Relaxed structures from a DFT study of one Na atom on free-standing monolayer h-BN with a six-atom hole (one ring) whose 6 rim atoms each carry one H

They can include metastable forms and reference structures, such as a clean host or a free molecule. Learned potentials proposed many of the starting structures, and made any amorphous part.

A slab (B33H6N33Na, net moment 1 μB), relaxed in r2SCAN+rVV10:
73
Lattice="14.9964 0 0 -7.4982 12.9873 0 0 0 14" pbc="T T F"
H 1.496 0.863 5.435
H 13.501 0.864 5.381
B 12.466 1.461 5.448
H 7.499 11.26 5.391
H 5.812 12.014 5.422
N 3.754 0.728 5.512
N 6.252 0.723 5.54
N 8.745 0.723 5.527
N 11.242 0.728 5.474
B 5.007 1.446 5.533
B 7.499 1.444 5.539
B 9.99 1.446 5.51
B 2.531 1.461 5.487
H 0 1.947 5.465
N 2.508 2.887 5.509
N 5.002 2.888 5.539
N 7.499 2.887 5.543
N 9.995 2.888 5.522
N 12.489 2.887 5.485
N 0 2.951 5.486
B -1.252 3.618 5.495
B 1.252 3.618 5.506
B 3.756 3.613 5.531
B 6.251 3.609 5.544
B 8.746 3.609 5.537
B 11.241 3.613 5.515
N -1.253 5.059 5.522
N 1.254 5.059 5.528
N 3.752 5.053 5.539
N 6.25 5.05 5.543
N 8.747 5.05 5.54
N 11.245 5.053 5.531
B -2.501 5.775 5.531
B 0 5.776 5.531
B 2.501 5.775 5.536
B 5 5.772 5.539
B 7.498 5.769 5.538
B 9.997 5.772 5.537
N -2.499 7.215 5.539
N 0 7.217 5.542
N 2.499 7.215 5.538
N 4.999 7.212 5.529
N 7.498 7.211 5.525
N 9.998 7.212 5.534
B -3.747 7.934 5.533
B -1.249 7.937 5.541
B 1.249 7.937 5.539
B 3.747 7.934 5.526
B 6.248 7.928 5.513
B 8.749 7.928 5.519
N -3.743 9.372 5.526
N -1.248 9.379 5.542
N 1.248 9.379 5.536
N 3.744 9.372 5.509
N 6.252 9.372 5.479
N 8.745 9.372 5.493
B -4.991 10.094 5.504
B -2.496 10.099 5.534
B 0 10.1 5.539
B 2.497 10.099 5.518
B 4.991 10.094 5.476
B 7.499 10.065 5.456
N -4.942 11.512 5.498
N -2.49 11.543 5.531
N 0 11.544 5.538
N 2.49 11.543 5.508
N 4.942 11.511 5.45
H -5.812 12.014 5.481
B -3.739 12.262 5.512
B -1.246 12.265 5.537
B 1.246 12.265 5.525
B 3.739 12.262 5.474
Na 7.396 12.973 8.619

A slab (B33H6N33Na, net moment 1 μB), relaxed in r2SCAN+rVV10:
73
Lattice="14.9964 0 0 -7.4982 12.9873 0 0 0 14" pbc="T T F"
H 1.495 0.864 5.397
H 13.5 0.864 5.388
H -0.001 1.947 5.44
H 7.497 11.26 5.396
N 3.753 0.728 5.486
N 6.251 0.723 5.526
N 8.744 0.723 5.526
N 11.241 0.728 5.483
B 5.006 1.447 5.513
B 7.497 1.444 5.531
B 9.989 1.447 5.512
B 2.53 1.461 5.457
B 12.465 1.461 5.452
N 2.507 2.887 5.482
N 5.001 2.888 5.521
N 7.497 2.887 5.535
N 9.993 2.888 5.521
N 12.488 2.887 5.48
N -0.001 2.951 5.463
B -1.252 3.618 5.481
B 1.251 3.618 5.482
B 3.755 3.613 5.511
B 6.25 3.609 5.533
B 8.745 3.609 5.533
B 11.24 3.613 5.51
N -1.254 5.059 5.509
N 1.253 5.059 5.509
N 3.751 5.053 5.525
N 6.249 5.05 5.536
N 8.746 5.05 5.537
N 11.244 5.053 5.525
B -2.502 5.776 5.522
B -0.001 5.776 5.517
B 2.5 5.776 5.522
B 4.999 5.772 5.532
B 7.497 5.77 5.535
B 9.996 5.772 5.532
N -2.5 7.216 5.53
N -0.001 7.217 5.531
N 2.498 7.216 5.531
N 4.998 7.212 5.529
N 7.497 7.212 5.526
N 9.997 7.212 5.529
B -3.748 7.934 5.526
B -1.25 7.937 5.532
B 1.248 7.937 5.532
B 3.746 7.934 5.526
B 6.247 7.929 5.517
B 8.748 7.929 5.517
N -3.745 9.372 5.517
N -1.249 9.379 5.533
N 1.247 9.379 5.533
N 3.743 9.372 5.516
N 6.251 9.372 5.488
N 8.744 9.372 5.49
B -4.992 10.095 5.492
B -2.497 10.1 5.522
B -0.001 10.101 5.533
B 2.496 10.1 5.522
B 4.99 10.095 5.49
B 7.497 10.066 5.46
N -4.943 11.512 5.477
N -2.491 11.544 5.516
N -0.001 11.544 5.531
N 2.489 11.544 5.514
N 4.942 11.512 5.473
H -5.813 12.014 5.457
H 5.812 12.014 5.45
B -3.74 12.263 5.491
B -1.247 12.266 5.525
B 1.245 12.266 5.525
B 3.738 12.263 5.488
Na 7.465 12.973 8.612

A slab (B33H6N33Na, net moment 1 μB), relaxed in r2SCAN+rVV10:
73
Lattice="14.9964 0 0 -7.4982 12.9873 0 0 0 14" pbc="T T F"
Na 7.499 12.971 5.388
N 3.757 0.719 8.517
N 6.255 0.714 8.477
N 8.748 0.714 8.478
N 11.245 0.719 8.52
B 5.01 1.437 8.489
B 7.501 1.435 8.472
B 9.993 1.437 8.491
B 2.534 1.452 8.544
B 12.469 1.452 8.547
N 0.003 2.942 8.53
N 2.511 2.878 8.516
N 5.005 2.879 8.48
N 7.501 2.878 8.468
N 9.997 2.879 8.482
N 12.492 2.878 8.518
B -1.249 3.609 8.514
B 1.255 3.609 8.514
B 3.759 3.603 8.489
B 6.254 3.6 8.47
B 8.749 3.6 8.471
B 11.244 3.603 8.49
N 3.755 5.043 8.477
N 6.253 5.041 8.468
N 8.75 5.041 8.469
N 11.248 5.043 8.477
N -1.25 5.05 8.489
N 1.257 5.05 8.489
B -2.498 5.766 8.479
B 0.003 5.767 8.482
B 2.504 5.766 8.479
B 5.003 5.762 8.473
B 7.501 5.76 8.471
B 10 5.762 8.473
N -2.496 7.206 8.473
N 0.003 7.208 8.471
N 2.502 7.206 8.473
N 5.002 7.203 8.478
N 7.501 7.202 8.483
N 10.001 7.203 8.478
B -3.744 7.925 8.479
B -1.246 7.928 8.471
B 1.252 7.928 8.471
B 3.75 7.925 8.48
B 6.251 7.919 8.492
B 8.752 7.919 8.491
N -3.741 9.363 8.49
N -1.245 9.37 8.471
N 1.251 9.37 8.472
N 3.747 9.363 8.492
N 6.255 9.363 8.521
N 8.748 9.363 8.52
B -4.988 10.085 8.516
B -2.493 10.09 8.483
B 0.003 10.091 8.472
B 2.5 10.09 8.485
B 4.994 10.085 8.518
B 7.501 10.056 8.549
N -4.939 11.503 8.531
N -2.487 11.534 8.489
N 0.003 11.535 8.473
N 2.493 11.534 8.491
N 4.946 11.503 8.536
B -3.736 12.253 8.515
B -1.243 12.256 8.479
B 1.249 12.256 8.48
B 3.742 12.253 8.518
H 1.499 0.855 8.606
H 13.504 0.855 8.609
H 0.003 1.938 8.551
H 7.501 11.251 8.612
H -5.809 12.005 8.553
H 5.815 12.005 8.558

A slab (B33H6N33), relaxed in r2SCAN+rVV10:
72
Lattice="14.9964 0 0 -7.4982 12.9873 0 0 0 14" pbc="T T F"
H -5.805 12.009 6.943
N 3.762 0.723 6.976
N 6.26 0.718 6.997
N 8.753 0.718 7.017
N 11.25 0.723 7.034
H 1.503 0.858 6.97
B 5.015 1.442 6.99
B 7.506 1.439 7.008
B 9.998 1.442 7.025
B 2.539 1.456 6.98
B 12.474 1.456 7.042
H 0.008 1.941 7.026
N 0.008 2.946 7.023
N 2.516 2.882 6.996
N 5.01 2.883 6.997
N 7.506 2.882 7.009
N 10.002 2.883 7.023
N 12.497 2.882 7.033
B -1.243 3.612 7.027
B 1.259 3.612 7.01
B 3.764 3.607 6.999
B 6.259 3.604 7.004
B 8.753 3.604 7.014
B 11.248 3.607 7.024
N 3.76 5.047 7.005
N 6.257 5.045 7.005
N 8.755 5.045 7.009
N 11.253 5.047 7.016
N -1.246 5.054 7.019
N 1.262 5.054 7.01
B -2.493 5.77 7.014
B 0.008 5.77 7.014
B 2.509 5.77 7.007
B 5.008 5.766 7.005
B 7.506 5.764 7.004
B 10.005 5.766 7.008
N -2.491 7.21 7.005
N 0.008 7.212 7.01
N 2.507 7.21 7.009
N 5.006 7.207 7.006
N 7.506 7.206 6.998
N 10.006 7.207 6.997
B -3.739 7.929 6.995
B -1.241 7.932 7.005
B 1.257 7.932 7.01
B 3.755 7.929 7.008
B 6.256 7.923 7.001
B 8.757 7.923 6.991
N -3.736 9.367 6.984
N -1.24 9.374 7
N 1.256 9.374 7.011
N 3.752 9.367 7.012
N 6.26 9.367 6.999
N 8.752 9.367 6.977
B -4.983 10.09 6.97
B -2.489 10.094 6.988
B 0.008 10.095 7.005
B 2.504 10.094 7.015
B 4.999 10.09 7.013
B 7.506 10.06 6.983
H 7.506 11.255 6.974
N -4.935 11.507 6.953
N -2.482 11.538 6.983
N 0.008 11.539 7.006
N 2.498 11.538 7.021
N 4.951 11.507 7.027
H 5.821 12.009 7.03
B -3.732 12.257 6.969
B -1.238 12.26 6.995
B 1.254 12.26 7.015
B 3.748 12.257 7.029
H 13.509 0.858 7.057
